Relaxed structures from a DFT study of an O vacancy near the interface of amorphous Al2O3 on bixbyite In2O3(001)

They can include metastable forms and reference structures, such as a clean host or a free molecule. Learned potentials proposed many of the starting structures, and made any amorphous part.

A reaction's end (Al44HIn48O137, charge +1), relaxed in r2SCAN:
230
Lattice="10.1571 0 0 0 10.1571 0 0 0 26.5713" pbc="T T T"
O 6.51 4.062 0.083
O 1.959 4.522 0.25
O 3.884 9.477 0.332
In 2.683 7.772 0.929
In 0.087 4.982 1.041
In 0.215 9.827 1.041
In 7.882 2.713 1.09
In 7.599 7.761 1.124
In 5.294 0.582 1.229
In 2.711 2.798 1.211
In 5.341 5.447 1.229
O 9.325 1.251 2.064
O 1.208 6.445 2.121
O 6.318 9.111 2.12
O 4.214 4.041 2.203
O 4.015 6.805 2.326
O 9.082 8.665 2.448
O 1.732 9.178 2.391
O 3.68 1.354 2.527
O 8.759 4.147 2.454
O 6.796 6.344 2.503
O 6.52 1.757 2.603
O 1.394 3.644 2.666
In 7.844 0.138 3.291
In 2.67 5.258 3.285
In 9.999 2.683 3.642
In 0.504 7.78 3.622
In 5.537 7.771 3.644
In 4.942 2.698 3.733
In 2.687 0.17 3.959
In 7.822 5.244 4.026
O 4.038 8.751 4.738
O 8.773 1.282 4.84
O 1.38 1.724 4.808
O 6.473 3.7 4.8
O 9.138 6.825 4.779
O 6.824 9.209 4.834
O 3.689 4.167 4.882
O 1.764 6.377 4.862
O 9.246 4.05 5.23
O 6.356 6.463 5.219
O 1.285 9.127 5.187
O 4.133 1.359 5.258
In 0.194 0.519 6.183
In 2.724 2.731 6.188
In 7.82 2.715 6.182
In 5.258 4.924 6.202
In 0.199 5.604 6.183
In 2.713 7.803 6.179
In 7.796 7.801 6.177
In 5.271 9.992 6.171
O 9.236 9.14 7.149
O 6.388 1.383 7.153
O 1.312 4.077 7.183
O 4.148 6.471 7.179
O 6.854 4.151 7.524
O 8.792 6.39 7.53
O 3.69 9.229 7.523
O 1.762 1.304 7.555
O 9.162 1.756 7.61
O 4.071 3.699 7.645
O 1.396 6.846 7.628
O 6.464 8.782 7.604
In 7.816 0.19 8.355
In 2.736 5.279 8.391
In 0.552 2.723 8.716
In 5.64 2.734 8.715
In 4.916 7.826 8.709
In 10.021 7.817 8.718
In 7.846 5.254 9.044
In 2.739 0.2 9.067
O 9.188 3.683 9.847
O 6.481 6.843 9.783
O 6.88 1.309 9.915
O 4.091 1.77 9.857
O 1.393 8.788 9.895
O 8.803 9.253 9.904
O 1.773 4.175 9.952
O 3.689 6.418 9.959
O 1.321 1.401 10.331
O 6.445 4.069 10.274
O 9.279 6.454 10.299
O 4.15 9.185 10.301
In 5.297 0.571 11.234
In 5.316 5.622 11.187
In 7.821 7.808 11.186
In 7.874 2.728 11.254
In 2.758 2.757 11.255
In 0.206 4.893 11.278
In 2.747 7.859 11.282
In 0.197 10.032 11.282
O 4.203 4.122 12.145
O 6.367 9.138 12.163
O 1.31 6.447 12.338
O 9.271 1.378 12.389
O 6.91 6.328 12.514
O 6.519 1.821 12.624
O 8.848 4.117 12.624
O 9.15 8.785 12.607
O 3.745 1.407 12.672
O 1.442 3.663 12.735
O 4.085 6.951 12.717
O 1.744 9.209 12.719
In 7.737 0.132 13.39
In 2.79 5.313 13.396
In 5.74 7.65 13.749
In 5.007 2.832 13.767
In 0.413 7.73 13.752
In 10.125 2.704 13.919
In 2.916 0.133 14.11
In 7.936 5.261 14.133
O 3.795 4.219 14.804
O 8.904 7.021 14.811
O 6.92 8.963 14.842
O 6.695 3.571 15.063
O 8.687 1.12 15.193
O 5.734 1.255 15.174
O 1.197 1.355 15.171
O 6.163 6.13 15.182
O 9.304 4.058 15.326
O 2.21 6.358 15.324
O 0.955 8.829 15.548
H 1.906 9.052 15.531
Al 7.227 1.992 15.755
Al 7.956 8.067 15.932
Al 10.078 0.243 16.136
Al 4.621 0.488 16.265
Al 6.026 4.759 16.253
Al 3.052 4.897 16.305
O 1.543 3.881 16.381
Al 10.104 4.661 16.756
O 3.576 1.729 16.889
Al 1.854 2.162 16.855
Al 1.559 7.049 16.871
O 9.066 9.09 16.916
O 4.612 4.221 17.139
O 10.108 6.383 17.172
O 7.029 7.566 17.326
O 7.466 4.836 17.372
O 7.225 2.018 17.52
O 5.49 9.858 17.537
O 0.592 1.065 17.582
O 2.704 5.971 17.751
O 1.365 8.394 18.057
Al 4.038 3.062 18.426
Al 7.919 3.405 18.429
O 9.68 3.867 18.353
Al 7.584 6.29 18.385
Al 9.747 8.227 18.415
O 2.253 2.861 18.578
Al 5.788 8.232 18.55
Al 6.431 0.769 18.716
O 4.067 7.943 18.913
Al 0.719 0.749 19.346
O 6.161 6.536 19.34
O 4.949 1.76 19.384
Al 2.545 8.671 19.367
Al 0.967 3.633 19.475
Al 3.299 6.126 19.461
O 8.854 6.981 19.455
O 4.194 4.447 19.645
O 6.764 9.351 19.557
O 9.679 9.583 19.633
O 2.406 0.236 19.749
O 6.863 3.879 19.707
O 7.627 1.41 19.998
O 0.219 2.2 20.256
O 1.798 4.893 20.352
O 2.091 7.312 20.359
Al 5.888 5.269 20.559
Al 8.149 9.845 20.673
Al 3.91 0.982 20.779
Al 6.442 2.54 20.906
O 4.273 6.236 21.176
Al 8.516 6.782 21.27
Al 3.659 4.17 21.418
O 3.065 2.425 21.536
O 5.521 1.187 21.737
Al 9.251 2.264 21.675
O 7.259 5.66 21.698
Al 1.619 6.163 21.701
O 5.416 3.915 21.785
O 7.838 8.371 21.795
O 3.701 9.474 21.757
O 9.101 0.526 22.047
O 9.999 6.116 22.029
O 7.725 2.947 22.083
Al 3.963 7.694 22.173
O 0.139 3.384 22.585
O 2.517 4.64 22.743
O 1.451 0.942 22.93
Al 1.827 2.83 22.855
O 2.394 7.328 22.893
Al 6.891 4.236 23.065
Al 2.904 10.133 23.197
Al 10.133 0.047 23.404
Al 9.907 4.957 23.433
Al 6.907 8.288 23.354
Al 5.707 1.176 23.482
O 5.185 7.738 23.475
O 0.091 8.543 23.944
O 6.875 10.013 23.993
O 4.081 0.91 24.109
O 6.142 2.726 24.15
O 6.086 5.398 24.147
O 8.38 4.655 24.167
O 7.924 7.357 24.427
O 1.701 3.093 24.63
O 0.844 5.843 24.565
Al 1.742 7.702 24.563
O 2.465 9.354 24.665
O 9.487 1.042 24.785
Al 4.809 6.372 24.881
Al 2.33 4.837 25.123
O 4.112 4.598 25.335
Al 7.447 5.772 25.268
Al 7.913 0.352 25.372
Al 9.421 7.759 25.384
O 3.127 6.825 25.459
Al 0.472 2.23 25.579
Al 5.274 3.282 25.568
Al 3.225 0.475 25.742
O 6.009 6.751 26.273
O 0.858 8.059 26.318
O 8.596 9.143 26.295
O 4.229 2.014 26.418
O 1.593 1.157 26.541
O 6.944 1.193 26.509
O 9.598 3.235 26.533
O 8.777 6.334 26.531

A reaction's end (Al44HIn48O137, charge +1), relaxed in r2SCAN:
230
Lattice="10.1571 0 0 0 10.1571 0 0 0 26.5713" pbc="T T T"
O 6.488 4.053 0.095
O 1.95 4.522 0.257
O 3.873 9.482 0.33
In 2.674 7.775 0.936
In 0.208 9.832 1.048
In 7.87 2.709 1.098
In 0.076 4.978 1.054
In 7.593 7.763 1.129
In 5.285 0.578 1.232
In 2.702 2.795 1.22
In 5.338 5.445 1.238
O 9.315 1.249 2.073
O 1.2 6.442 2.125
O 6.307 9.106 2.126
O 4.205 4.038 2.213
O 4.006 6.801 2.328
O 1.722 9.175 2.399
O 3.669 1.347 2.534
O 8.748 4.141 2.463
O 6.793 6.34 2.51
O 9.076 8.662 2.454
O 6.511 1.748 2.608
O 1.381 3.638 2.674
In 7.833 0.13 3.302
In 2.664 5.249 3.295
In 0.493 7.771 3.632
In 4.931 2.686 3.743
In 9.991 2.672 3.657
In 5.532 7.76 3.655
In 2.682 0.156 3.972
In 7.81 5.229 4.039
O 1.371 1.707 4.82
O 6.466 3.679 4.813
O 9.13 6.81 4.788
O 4.028 8.731 4.75
O 6.817 9.192 4.843
O 8.766 1.265 4.854
O 3.678 4.147 4.894
O 1.753 6.361 4.869
O 9.234 4.033 5.242
O 6.346 6.443 5.228
O 1.277 9.109 5.2
O 4.127 1.337 5.266
In 0.186 0.499 6.202
In 2.716 2.706 6.202
In 7.812 2.694 6.204
In 5.25 4.898 6.218
In 0.191 5.583 6.196
In 2.704 7.777 6.195
In 7.788 7.781 6.188
In 5.263 9.969 6.186
O 6.381 1.355 7.17
O 1.3 4.049 7.198
O 4.135 6.439 7.188
O 9.226 9.118 7.171
O 6.84 4.123 7.539
O 8.779 6.367 7.54
O 3.685 9.2 7.539
O 1.76 1.276 7.571
O 9.155 1.73 7.631
O 1.383 6.817 7.64
O 6.457 8.753 7.616
O 4.063 3.661 7.662
In 7.806 0.16 8.384
In 2.72 5.238 8.409
In 0.553 2.691 8.742
In 5.622 2.689 8.739
In 4.912 7.793 8.723
In 10.007 7.789 8.735
In 2.738 0.166 9.086
In 7.83 5.235 9.055
O 6.47 6.822 9.817
O 6.854 1.259 9.939
O 4.078 1.724 9.902
O 9.179 3.663 9.854
O 1.384 8.758 9.896
O 8.793 9.218 9.941
O 1.775 4.118 9.983
O 3.674 6.381 9.951
O 1.315 1.355 10.347
O 6.437 4.038 10.273
O 9.261 6.428 10.315
O 4.159 9.141 10.326
In 5.284 5.561 11.182
In 7.822 7.779 11.23
In 5.26 0.532 11.303
In 2.743 2.663 11.325
In 7.868 2.704 11.251
In 0.201 4.864 11.286
In 2.724 7.82 11.281
In 0.208 9.991 11.316
O 4.192 4.045 12.154
O 1.277 6.42 12.338
O 6.37 9.111 12.279
O 9.281 1.372 12.373
O 6.886 6.283 12.524
O 6.506 1.817 12.606
O 8.855 4.082 12.65
O 4.066 6.863 12.666
O 9.135 8.786 12.67
O 1.775 9.17 12.719
O 3.717 1.299 12.806
O 1.43 3.624 12.755
In 7.755 0.172 13.404
In 2.768 5.258 13.373
In 5.677 7.577 13.722
In 4.965 2.757 13.814
In 0.457 7.734 13.806
In 10.149 2.656 13.941
In 7.926 5.231 14.128
In 2.885 10.029 14.343
O 3.813 4.23 14.816
O 8.846 7.018 14.769
O 6.67 3.616 15.049
O 6.773 8.948 15.009
O 5.963 1.25 15.117
O 8.783 1.096 15.157
O 1.309 1.339 15.176
O 6.16 6.183 15.22
O 2.174 6.333 15.229
O 9.258 3.979 15.396
O 1.146 8.834 15.49
Al 7.388 2.105 15.735
Al 5.407 9.908 15.745
Al 7.981 8.005 15.965
Al 0.084 0.119 16.101
Al 5.996 4.785 16.248
Al 3.027 4.971 16.279
O 1.544 3.913 16.366
Al 10.124 4.726 16.75
Al 1.578 7.27 16.694
Al 1.84 2.195 16.835
O 3.611 1.757 16.868
O 9.106 9.059 16.875
O 4.584 4.271 17.141
O 10.149 6.471 17.115
H 3.799 0.924 17.326
O 7.441 4.861 17.373
O 7.048 7.582 17.375
O 7.28 2.054 17.497
O 5.53 9.848 17.475
O 0.614 1.067 17.555
O 2.713 6.117 17.663
O 1.364 8.471 18.057
Al 4.044 3.135 18.431
Al 7.932 3.438 18.431
O 9.686 3.938 18.353
Al 7.566 6.284 18.422
Al 9.77 8.187 18.394
O 2.26 2.899 18.552
Al 5.795 8.246 18.593
Al 6.433 0.814 18.666
O 4.074 7.997 18.938
Al 0.697 0.742 19.314
O 4.933 1.778 19.335
Al 3.256 6.167 19.415
O 6.157 6.577 19.38
Al 2.537 8.706 19.363
Al 0.966 3.652 19.462
O 8.865 6.96 19.456
O 4.185 4.499 19.635
O 6.73 9.412 19.562
O 9.652 9.58 19.605
O 2.405 0.276 19.733
O 6.858 3.918 19.7
O 7.626 1.453 19.975
O 0.211 2.209 20.219
O 1.793 4.933 20.31
O 2.069 7.345 20.343
Al 5.872 5.305 20.58
Al 8.141 9.867 20.654
Al 3.901 1.012 20.766
Al 6.444 2.571 20.896
O 4.249 6.257 21.18
Al 8.517 6.795 21.272
Al 3.647 4.212 21.407
O 3.056 2.459 21.516
Al 9.244 2.281 21.645
O 5.51 1.221 21.716
O 7.255 5.678 21.709
Al 1.616 6.188 21.686
O 3.693 9.5 21.75
O 5.405 3.938 21.776
O 7.829 8.388 21.779
O 9.098 0.543 22.026
O 9.999 6.134 22.028
O 7.721 2.965 22.077
Al 3.955 7.718 22.172
O 0.132 3.403 22.551
O 2.49 4.667 22.715
Al 1.816 2.854 22.84
O 1.444 0.965 22.922
O 2.382 7.354 22.884
Al 6.892 4.249 23.069
Al 2.896 10.154 23.19
Al 6.901 8.304 23.343
Al 10.122 0.069 23.392
Al 9.913 4.97 23.427
Al 5.7 1.195 23.466
O 5.18 7.752 23.47
O 0.084 8.567 23.942
O 6.869 10.032 23.977
O 4.075 0.93 24.1
O 6.136 2.741 24.144
O 6.085 5.41 24.148
O 8.383 4.671 24.164
O 7.92 7.378 24.42
O 1.674 3.123 24.616
O 0.838 5.864 24.566
Al 1.736 7.718 24.558
O 2.464 9.369 24.657
O 9.474 1.059 24.774
Al 4.803 6.378 24.882
Al 2.318 4.858 25.137
O 4.1 4.602 25.319
Al 7.449 5.795 25.26
Al 7.904 0.362 25.367
Al 9.418 7.777 25.383
O 3.118 6.831 25.455
Al 0.461 2.244 25.575
Al 5.262 3.285 25.567
Al 3.219 0.484 25.739
O 6.003 6.752 26.276
O 0.855 8.075 26.316
O 8.588 9.156 26.296
O 4.217 2.017 26.418
O 1.584 1.169 26.533
O 6.931 1.196 26.506
O 9.584 3.239 26.538
O 8.772 6.346 26.527

A reaction's end (Al44HIn48O137, charge +1), relaxed in r2SCAN:
230
Lattice="10.1571 0 0 0 10.1571 0 0 0 26.5713" pbc="T T T"
O 6.492 4.046 0.109
O 1.963 4.528 0.267
O 3.88 9.483 0.338
In 2.679 7.78 0.942
In 7.877 2.707 1.104
In 0.084 4.975 1.069
In 7.601 7.766 1.132
In 0.213 9.841 1.053
In 5.292 0.583 1.238
In 2.706 2.796 1.227
In 5.348 5.443 1.249
O 9.316 1.252 2.081
O 1.201 6.448 2.131
O 6.31 9.107 2.126
O 4.204 4.042 2.222
O 4.008 6.803 2.328
O 1.721 9.179 2.402
O 3.666 1.347 2.538
O 8.743 4.144 2.47
O 6.795 6.348 2.516
O 9.076 8.669 2.458
O 6.508 1.752 2.614
O 1.375 3.642 2.676
In 7.829 0.131 3.309
In 2.659 5.255 3.301
In 0.484 7.772 3.637
In 9.98 2.68 3.666
In 5.522 7.768 3.656
In 4.921 2.686 3.751
In 2.667 0.162 3.978
In 7.796 5.232 4.046
O 1.353 1.711 4.825
O 6.447 3.687 4.819
O 9.113 6.816 4.792
O 4.01 8.732 4.753
O 6.798 9.199 4.846
O 8.748 1.274 4.858
O 3.661 4.15 4.902
O 1.738 6.364 4.873
O 9.213 4.037 5.25
O 6.322 6.447 5.231
O 1.258 9.116 5.202
O 4.104 1.343 5.272
In 0.161 0.502 6.206
In 2.69 2.713 6.21
In 7.784 2.699 6.21
In 5.226 4.905 6.226
In 0.168 5.59 6.202
In 2.681 7.784 6.201
In 7.762 7.784 6.192
In 5.236 9.971 6.191
O 6.345 1.364 7.173
O 1.274 4.056 7.2
O 4.108 6.444 7.2
O 9.195 9.124 7.166
O 6.805 4.124 7.547
O 8.746 6.367 7.542
O 3.651 9.211 7.543
O 1.725 1.287 7.579
O 9.121 1.733 7.633
O 1.355 6.824 7.642
O 6.422 8.755 7.618
O 4.029 3.667 7.671
In 7.765 0.169 8.38
In 2.69 5.249 8.42
In 0.508 2.707 8.744
In 4.874 7.802 8.734
In 9.97 7.793 8.733
In 5.579 2.698 8.751
In 2.687 0.172 9.094
In 7.789 5.238 9.063
O 6.428 6.819 9.816
O 6.8 1.27 9.936
O 4.026 1.739 9.937
O 9.13 3.665 9.862
O 1.338 8.765 9.895
O 8.741 9.222 9.923
O 1.728 4.137 9.979
O 3.639 6.39 9.976
O 6.382 4.05 10.289
O 9.219 6.437 10.311
O 4.1 9.155 10.319
O 1.26 1.371 10.357
In 5.253 5.589 11.222
In 7.766 7.786 11.225
In 5.211 0.53 11.303
In 2.683 2.692 11.329
In 7.795 2.701 11.257
In 0.155 4.887 11.284
In 2.689 7.834 11.297
In 0.129 10.001 11.294
O 4.143 4.054 12.164
O 6.303 9.109 12.213
O 9.181 1.366 12.373
O 1.245 6.445 12.35
O 6.845 6.317 12.55
O 6.427 1.798 12.632
O 8.764 4.114 12.622
O 9.098 8.769 12.64
O 1.37 3.659 12.747
O 4.044 6.91 12.713
O 1.703 9.203 12.683
O 3.623 1.308 12.87
In 7.678 0.115 13.419
In 2.734 5.285 13.383
In 4.931 2.772 13.822
In 5.66 7.636 13.795
In 0.404 7.754 13.817
In 9.983 2.745 13.886
In 7.895 5.285 14.147
In 2.504 0.151 14.288
O 3.81 4.256 14.812
O 8.865 7.024 14.84
O 6.851 8.955 14.896
H 4.097 9.19 15.014
O 1.005 1.456 15.094
O 6.701 3.558 15.071
O 8.629 1.081 15.193
O 5.745 1.247 15.197
O 6.114 6.126 15.231
O 9.321 4.154 15.328
O 2.168 6.34 15.251
O 1.11 8.96 15.435
Al 7.222 1.986 15.776
Al 7.939 8.078 15.949
Al 4.738 0.219 16.141
Al 10.098 0.181 16.098
O 3.262 1.139 16.252
Al 6.021 4.725 16.255
Al 3.048 4.926 16.288
O 1.575 3.888 16.396
Al 1.854 2.116 16.744
Al 0.014 4.755 16.731
Al 1.649 7.255 16.718
O 9.101 9.053 16.906
O 4.616 4.085 17.119
O 0.074 6.487 17.175
O 7.454 4.859 17.385
O 7.026 7.587 17.358
O 0.588 1.081 17.538
O 7.263 2.046 17.538
O 5.535 9.876 17.577
O 2.824 6.098 17.654
O 1.43 8.485 18.028
O 9.74 3.914 18.314
Al 7.974 3.442 18.422
Al 7.573 6.303 18.403
Al 9.825 8.147 18.367
O 2.421 2.788 18.453
Al 4.148 3.204 18.572
Al 5.826 8.269 18.597
Al 6.48 0.805 18.721
O 4.107 7.988 18.965
Al 0.728 0.71 19.284
O 4.971 1.792 19.352
Al 1.073 3.596 19.368
Al 3.32 6.205 19.421
O 6.187 6.583 19.396
O 8.883 6.95 19.442
Al 2.571 8.714 19.364
O 6.79 9.398 19.593
O 9.708 9.541 19.602
O 6.9 3.906 19.712
O 4.263 4.559 19.669
O 2.43 0.27 19.754
O 7.689 1.447 20.012
O 0.287 2.198 20.179
O 1.853 4.896 20.245
O 2.083 7.329 20.313
Al 5.93 5.319 20.605
Al 8.21 9.84 20.663
Al 3.922 1.012 20.773
Al 6.494 2.571 20.922
O 4.282 6.271 21.213
Al 8.561 6.787 21.26
Al 3.698 4.238 21.439
O 3.096 2.482 21.505
Al 9.281 2.278 21.594
O 5.536 1.228 21.722
O 7.304 5.677 21.727
Al 1.651 6.17 21.657
O 5.45 3.946 21.793
O 7.885 8.376 21.792
O 3.728 9.503 21.761
O 9.161 0.542 22.011
O 10.042 6.121 22.009
O 7.767 2.957 22.097
Al 3.986 7.727 22.2
O 0.157 3.401 22.519
O 2.497 4.683 22.689
Al 1.835 2.862 22.826
O 1.485 0.98 22.931
O 2.398 7.359 22.867
Al 6.938 4.241 23.09
Al 2.928 0.003 23.198
Al 6.941 8.3 23.346
Al 0.001 0.081 23.397
Al 9.95 4.964 23.416
Al 5.731 1.192 23.473
O 5.217 7.753 23.488
O 0.108 8.577 23.946
O 6.904 10.031 23.973
O 4.106 0.932 24.11
O 6.167 2.739 24.154
O 8.426 4.671 24.173
O 6.121 5.405 24.16
O 7.95 7.377 24.432
Al 1.755 7.717 24.546
O 1.676 3.153 24.604
O 0.858 5.878 24.563
O 2.492 9.365 24.655
O 9.496 1.068 24.773
Al 4.832 6.372 24.889
Al 2.334 4.88 25.154
O 4.115 4.598 25.303
Al 7.483 5.797 25.268
Al 7.929 0.366 25.369
O 3.137 6.823 25.448
Al 9.446 7.78 25.39
Al 0.476 2.26 25.571
Al 5.276 3.282 25.57
Al 3.234 0.486 25.745
O 6.023 6.748 26.284
O 0.878 8.081 26.318
O 8.611 9.16 26.299
O 4.227 2.02 26.424
O 1.598 1.179 26.526
O 6.945 1.19 26.508
O 9.597 3.239 26.549
O 8.793 6.349 26.54

A reaction's end (Al44HIn48O137, charge +1), relaxed in r2SCAN:
230
Lattice="10.1571 0 0 0 10.1571 0 0 0 26.5713" pbc="T T T"
O 6.5 4.062 0.088
O 1.956 4.528 0.257
O 3.88 9.485 0.331
In 2.681 7.777 0.931
In 0.082 4.986 1.048
In 0.215 9.833 1.042
In 7.878 2.715 1.093
In 7.599 7.765 1.126
In 5.294 0.582 1.229
In 2.709 2.799 1.216
In 5.342 5.449 1.232
O 9.324 1.252 2.068
O 1.208 6.445 2.123
O 6.315 9.11 2.124
O 4.215 4.041 2.209
O 4.013 6.805 2.326
O 1.73 9.179 2.395
O 3.679 1.351 2.532
O 8.758 4.143 2.461
O 6.8 6.341 2.507
O 9.083 8.665 2.452
O 6.521 1.753 2.606
O 1.393 3.641 2.673
In 7.843 0.133 3.295
In 2.673 5.252 3.288
In 10.001 2.673 3.649
In 0.503 7.775 3.626
In 5.541 7.761 3.649
In 4.943 2.69 3.737
In 2.694 0.158 3.965
In 7.821 5.231 4.034
O 4.041 8.735 4.745
O 8.777 1.266 4.849
O 1.383 1.708 4.812
O 6.478 3.68 4.812
O 9.143 6.81 4.781
O 6.829 9.195 4.839
O 3.691 4.152 4.89
O 1.766 6.363 4.864
O 9.246 4.033 5.237
O 6.358 6.446 5.226
O 1.291 9.11 5.196
O 4.143 1.34 5.263
In 0.199 0.5 6.192
In 2.73 2.709 6.192
In 7.825 2.694 6.197
In 5.264 4.899 6.213
In 0.207 5.582 6.185
In 2.72 7.779 6.186
In 7.803 7.784 6.18
In 5.28 9.973 6.179
O 6.395 1.357 7.176
O 1.316 4.051 7.19
O 4.152 6.442 7.184
O 9.24 9.12 7.16
O 6.854 4.121 7.537
O 8.796 6.367 7.529
O 3.705 9.201 7.53
O 1.776 1.278 7.558
O 9.167 1.73 7.627
O 1.403 6.816 7.631
O 6.475 8.757 7.612
O 4.078 3.664 7.657
In 7.82 0.164 8.38
In 2.738 5.241 8.401
In 0.569 2.694 8.729
In 5.638 2.693 8.737
In 4.931 7.795 8.713
In 10.028 7.79 8.716
In 7.854 5.229 9.043
In 2.766 0.174 9.069
O 9.195 3.659 9.85
O 6.491 6.817 9.8
O 4.101 1.73 9.896
O 1.414 8.758 9.874
O 8.814 9.221 9.922
O 6.872 1.258 9.959
O 1.793 4.123 9.97
O 3.698 6.382 9.952
O 1.344 1.361 10.326
O 6.453 4.037 10.276
O 9.285 6.423 10.296
O 4.184 9.146 10.317
In 5.309 5.571 11.179
In 7.844 7.771 11.199
In 5.272 0.534 11.312
In 2.759 2.678 11.31
In 7.877 2.708 11.253
In 0.22 4.863 11.276
In 2.753 7.826 11.272
In 0.247 9.99 11.278
O 4.213 4.06 12.151
O 9.336 1.385 12.346
O 1.308 6.424 12.312
O 6.396 9.109 12.267
O 6.913 6.291 12.508
O 8.856 4.082 12.635
O 9.183 8.764 12.612
O 6.541 1.797 12.665
O 1.443 3.639 12.745
O 4.094 6.897 12.685
O 1.786 9.174 12.699
O 3.731 1.316 12.775
In 7.858 0.16 13.316
In 2.786 5.275 13.369
In 5.729 7.592 13.722
In 4.961 2.759 13.798
In 0.475 7.714 13.789
In 10.146 2.695 13.948
In 7.93 5.221 14.124
In 2.795 10.059 14.333
O 8.864 7.014 14.744
O 3.821 4.245 14.812
O 6.993 8.946 14.918
O 6.641 3.524 15.079
O 5.845 1.089 15.249
O 8.726 1.088 15.152
O 1.24 1.376 15.178
O 6.175 6.136 15.168
O 2.158 6.354 15.218
H 6.471 9.698 15.296
O 9.282 4.057 15.357
O 1.068 8.842 15.476
Al 7.291 1.988 15.764
Al 8.089 7.981 16.006
Al 0.056 0.145 16.117
Al 5.991 4.763 16.237
Al 4.567 0.509 16.316
Al 3.022 4.975 16.283
O 1.538 3.929 16.371
Al 10.125 4.751 16.743
Al 1.557 7.287 16.69
Al 1.851 2.209 16.849
O 3.601 1.823 16.879
O 9.107 9.091 16.94
O 4.581 4.298 17.148
O 10.115 6.502 17.103
O 7.035 7.579 17.331
O 7.438 4.867 17.354
O 7.267 2.035 17.526
O 0.614 1.08 17.564
O 5.489 9.878 17.556
O 2.683 6.124 17.655
O 1.373 8.485 18.054
O 9.679 3.954 18.339
Al 4.03 3.111 18.414
Al 7.927 3.453 18.412
Al 7.565 6.298 18.404
Al 9.787 8.217 18.44
O 2.244 2.903 18.566
Al 5.79 8.259 18.57
Al 6.446 0.8 18.726
O 4.07 7.982 18.933
Al 0.716 0.766 19.326
O 4.957 1.808 19.376
Al 3.251 6.172 19.404
O 6.156 6.579 19.358
Al 2.546 8.717 19.365
Al 0.952 3.667 19.461
O 8.859 6.975 19.455
O 4.175 4.499 19.624
O 6.778 9.378 19.559
O 9.685 9.594 19.645
O 2.414 0.284 19.75
O 6.867 3.919 19.694
O 7.628 1.436 20.015
O 0.198 2.227 20.222
O 1.783 4.944 20.308
O 2.061 7.355 20.338
Al 5.867 5.307 20.562
Al 8.159 9.863 20.677
Al 3.901 1.022 20.773
Al 6.429 2.575 20.895
O 4.246 6.261 21.173
Al 8.511 6.796 21.273
Al 3.642 4.219 21.398
O 3.053 2.467 21.52
Al 9.23 2.285 21.647
O 5.507 1.22 21.73
O 7.245 5.686 21.702
Al 1.613 6.197 21.682
O 5.399 3.945 21.768
O 7.839 8.389 21.795
O 3.699 9.499 21.753
O 9.101 0.551 22.047
O 9.996 6.136 22.027
O 7.711 2.975 22.076
Al 3.958 7.718 22.17
O 0.127 3.401 22.559
O 2.486 4.674 22.712
Al 1.815 2.859 22.839
O 1.453 0.968 22.929
O 2.383 7.359 22.883
Al 6.887 4.259 23.061
Al 2.903 10.153 23.194
Al 10.133 0.073 23.401
Al 9.913 4.972 23.426
Al 6.903 8.305 23.351
Al 5.704 1.196 23.475
O 5.181 7.753 23.473
O 0.087 8.568 23.945
O 6.873 10.032 23.986
O 4.081 0.927 24.108
O 6.137 2.746 24.144
O 6.084 5.414 24.149
O 8.382 4.675 24.16
O 7.92 7.377 24.427
O 1.682 3.128 24.617
O 0.837 5.868 24.568
Al 1.737 7.721 24.556
O 2.465 9.371 24.661
O 9.484 1.059 24.786
Al 4.806 6.385 24.881
Al 2.321 4.863 25.135
O 4.103 4.609 25.325
Al 7.449 5.79 25.263
Al 7.911 0.362 25.37
Al 9.422 7.774 25.383
O 3.119 6.835 25.454
Al 0.47 2.249 25.576
Al 5.266 3.293 25.565
Al 3.225 0.486 25.74
O 6.005 6.758 26.276
O 0.858 8.076 26.32
O 8.594 9.155 26.297
O 4.226 2.022 26.42
O 1.593 1.175 26.535
O 6.94 1.199 26.508
O 9.592 3.245 26.537
O 8.775 6.345 26.53
